Crystal record: Cs2K2HfS4 (C222)

This crystal was modelled from Cs2Na2HfTe4 (C222; itself a constructed crystal) by replacing Te by S, then replacing Na by K.

VASP relaxed the cell in HSE06, with PBE PAW potentials (S, K_sv, Cs_sv, Hf_pv), a 520 eV cutoff, Gaussian smearing of 0.02 eV, 25% exact exchange screened at 0.2 1/Å, and energies, forces and stresses corrected to twice the k-points along each axis by r2SCAN's change. That geometry also served for G0W0@HSE06 (VASP).

Computing times, on virtual CPUs of a shared Intel Xeon server
Method | k-points | One run
HSE06 (VASP) | 3×3×3 | 6.6 min on 16 CPUs
r2SCAN (VASP) | 4×4×4 | 6.3 min on 2 CPUs
HLE17 (VASP) | 4×4×4 | 12 min on 2 CPUs
r2SCANh (VASP) | 2×2×2 | 3.5 min on 4 CPUs
G0W0@HSE06 (VASP) | 2×2×2 | 42 min on 16 CPUs
evGW@r2SCAN (VASP) | 2×2×2 | 28 min on 16 CPUs
One run is the wall time to compute the 9-atom cell from scratch, at fixed geometry with those k-points, plus any analysis of its bands, orbitals and charges, which differs between methods. Semilocal runs correct the energies, forces and stresses of HSE06 (VASP) for a coarse k-mesh, and a single run's time leaves them out.

A machine-learned potential finds that this structure, once disturbed, distorts and gains at least 50 meV per atom. The G0W0@HSE06 gap is rough, as its basis and k-mesh aren't fully converged. The formation energy's elemental references include the S8 molecule. The HSE06 k-mesh is coarse, which can put its gap about 0.05 eV off.

The crystal is orthorhombic (C222). Its primitive cell in JSON:
{"lattice_angstrom": [[3.7035, -7.3527, 0.0], [3.7035, 7.3527, 0.0], [0.0, 0.0, 7.6375]], "species": ["K", "K", "S", "S", "S", "S", "Cs", "Cs", "Hf"], "fractional": [[0.0, 0.0, 0.0], [0.5, 0.5, 0.5], [0.7775, 0.5824, 0.8217], [0.2225, 0.4176, 0.8217], [0.5824, 0.7775, 0.1783], [0.4176, 0.2225, 0.1783], [0.0, 0.5, 0.1727], [0.5, 0.0, 0.8273], [0.5, 0.5, 0.0]]}

Property | Method and value
Band gap (eV) | HSE06 gives 3.54, G0W0@HSE06 gives 4.70
Formation energy (eV/atom) | HSE06 gives −1.431
Volume per atom (Å³) | HSE06 gives 46.22
Harmonic-mean electron mass (m_e) | HSE06 gives 0.554

In HSE06 the gap is nearly direct; the valence edge is mainly S p; the conduction edge is mainly S s and Cs s. evGW@r2SCAN tends to overestimate gaps. The self-consistent evGW@r2SCAN in the program VASP gives a band gap of 5.21 eV.

At 0 K, the machine-learned potential PET-MAD-S 1.6 finds it unstable, with imaginary vibration at the zone centre (down to 27i cm⁻¹).